Relaxed point defects in PdCu2Te6 (P21/c)

Each is one defect in a periodic cell, named by the atoms that it adds and removes. Nearby atoms may have rearranged, and its site needn't be the most stable one. Unless it was free, the lattice is the bulk crystal's, which may come from another functional.

One Cu vacancy (Cu15Pd8Te48), relaxed in r2SCAN+rVV10:
71
Lattice="-4.6701 0 14.0351 4.6741 -6.5898 14.0354 4.6741 6.5898 14.0354" pbc="T T T"
Cu -0.022 0.079 4.654
Te 2.34 -0.808 8.165
Te 1.151 2.473 9.343
Cu 0.006 -0.017 9.372
Te -2.318 0.774 10.527
Cu 2.317 -3.295 11.698
Te 1.175 -0.813 11.722
Te 3.501 0.797 11.685
Cu 2.326 3.277 11.697
Te -2.339 -0.845 12.843
Te -0.019 2.479 12.876
Te 3.534 -2.458 14.028
Pd -0.003 0.019 14.047
Te 3.529 4.119 14.032
Te 0.031 -2.449 15.221
Te 2.358 0.835 15.241
Cu 2.38 -3.174 16.449
Te -3.467 -0.778 16.359
Te -1.171 0.822 16.389
Cu 2.368 3.35 16.445
Te 4.695 -4.056 17.54
Te 4.703 2.517 17.545
Te 2.292 -0.707 17.591
Te 1.133 -4.111 18.724
Cu 4.638 0.044 18.664
Te 1.146 2.461 18.696
Te -1.132 -2.45 18.782
Te 4.669 -2.445 19.855
Te -2.371 0.799 19.891
Te 4.677 4.138 19.856
Pd 6.992 -3.309 21.04
Te 1.211 -0.858 20.96
Pd 2.338 3.285 21.031
Te 1.188 5.753 21.04
Te 3.473 -5.777 21.074
Pd 2.34 -3.315 21.059
Te 3.471 0.809 21.09
Pd 6.997 3.282 21.057
Te 7.032 -0.838 22.196
Te -0.005 2.424 22.218
Te -0.004 -4.151 22.252
Te 3.514 -2.491 23.385
Cu 0.05 -0.085 23.372
Cu 4.697 -0.011 23.401
Te 5.826 2.472 23.383
Te 3.505 4.089 23.379
Te -0.02 4.051 24.544
Te -0.023 -2.518 24.558
Te 2.352 0.766 24.555
Cu 2.302 -3.352 25.697
Te 5.854 -0.822 25.744
Te 8.165 0.81 25.725
Cu 2.305 3.232 25.692
Te 2.348 -0.852 26.874
Te 4.65 2.491 26.936
Te 1.138 -4.121 28.087
Pd 0.015 0.008 28.06
Pd 4.688 0.007 28.073
Pd 9.336 0 28.065
Te 1.153 2.478 28.096
Te 4.715 -2.466 29.227
Te 7.016 0.875 29.278
Cu 2.375 -3.302 30.398
Te 1.193 -0.815 30.396
Te 3.499 0.822 30.397
Cu 2.372 3.321 30.47
Te 7.004 -0.764 31.581
Cu 4.661 0.007 32.744
Te 3.536 -2.475 32.76
Te 2.308 0.814 33.922
Cu 4.699 -0.068 37.464
